Relaxed structures: Fm-3m PbS(100) on P42/mnm SnO2(100)

5 cells of PbS(100) on 6 of SnO2(100), with [031] along [010]; the film is strained by +2.3% and +1.1% in the plane and −0.3% along its normal. The learned potential PET-MAD placed the film on the substrate, for up to three pairs of terminations. DFT then relaxed up to 6 Å on each side of the interface, with the rest of the substrate held and the rest of the film rigid, and the same atoms of each slab alone.

The strained slab of Fm-3m PbS(100) alone (40 Pb and 40 S atoms), relaxed in r2SCAN+rVV10:
80
Lattice="0 9.5039 0 -9.6145 0 0 0 0 34.56" pbc="T T F"
Pb -7.377 0.995 6.947
Pb -3.531 2.893 6.937
Pb -9.303 4.79 6.945
Pb -5.452 6.697 6.947
Pb -1.61 8.59 6.942
S -4.271 0.06 6.975
S -0.427 1.954 6.982
S -6.195 3.863 6.977
S -2.35 5.756 6.978
S -8.118 7.66 6.978
Pb -4.372 0.053 9.742
S -7.235 1 9.706
Pb -0.532 1.949 9.741
S -3.389 2.906 9.697
Pb -6.298 3.85 9.739
S -9.157 4.799 9.705
Pb -2.453 5.752 9.737
S -5.31 6.708 9.706
Pb -8.22 7.652 9.74
S -1.463 8.605 9.703
S -4.39 0.054 12.843
Pb -7.274 1.004 12.843
S -0.544 1.955 12.843
Pb -3.428 2.905 12.843
S -6.313 3.855 12.843
Pb -9.197 4.806 12.843
S -2.467 5.756 12.843
Pb -5.351 6.707 12.843
S -8.236 7.657 12.843
Pb -1.506 8.607 12.843
Pb -4.39 0.054 15.806
S -7.274 1.004 15.806
Pb -0.544 1.955 15.806
S -3.428 2.905 15.806
Pb -6.313 3.855 15.806
S -9.197 4.806 15.806
Pb -2.467 5.756 15.806
S -5.351 6.707 15.806
Pb -8.236 7.657 15.806
S -1.506 8.607 15.806
S -4.39 0.054 18.768
Pb -7.274 1.004 18.768
S -0.544 1.955 18.768
Pb -3.428 2.905 18.768
S -6.313 3.855 18.768
Pb -9.197 4.806 18.768
S -2.467 5.756 18.768
Pb -5.351 6.707 18.768
S -8.236 7.657 18.768
Pb -1.506 8.607 18.768
Pb -4.39 0.054 21.731
S -7.274 1.004 21.731
Pb -0.544 1.955 21.731
S -3.428 2.905 21.731
Pb -6.313 3.855 21.731
S -9.197 4.806 21.731
Pb -2.467 5.756 21.731
S -5.351 6.707 21.731
Pb -8.236 7.657 21.731
S -1.506 8.607 21.731
Pb -7.265 1.002 24.849
Pb -3.419 2.902 24.849
Pb -9.188 4.803 24.849
Pb -5.342 6.704 24.849
Pb -1.496 8.605 24.849
S -4.375 0.051 24.873
S -0.53 1.952 24.873
S -6.298 3.853 24.873
S -2.453 5.754 24.873
S -8.221 7.654 24.873
Pb -4.41 0.043 27.623
S -7.258 0.994 27.604
Pb -0.564 1.944 27.623
S -3.413 2.895 27.604
Pb -6.332 3.845 27.623
S -9.181 4.795 27.604
Pb -2.487 5.745 27.623
S -5.335 6.696 27.604
Pb -8.255 7.646 27.623
S -1.49 8.597 27.604
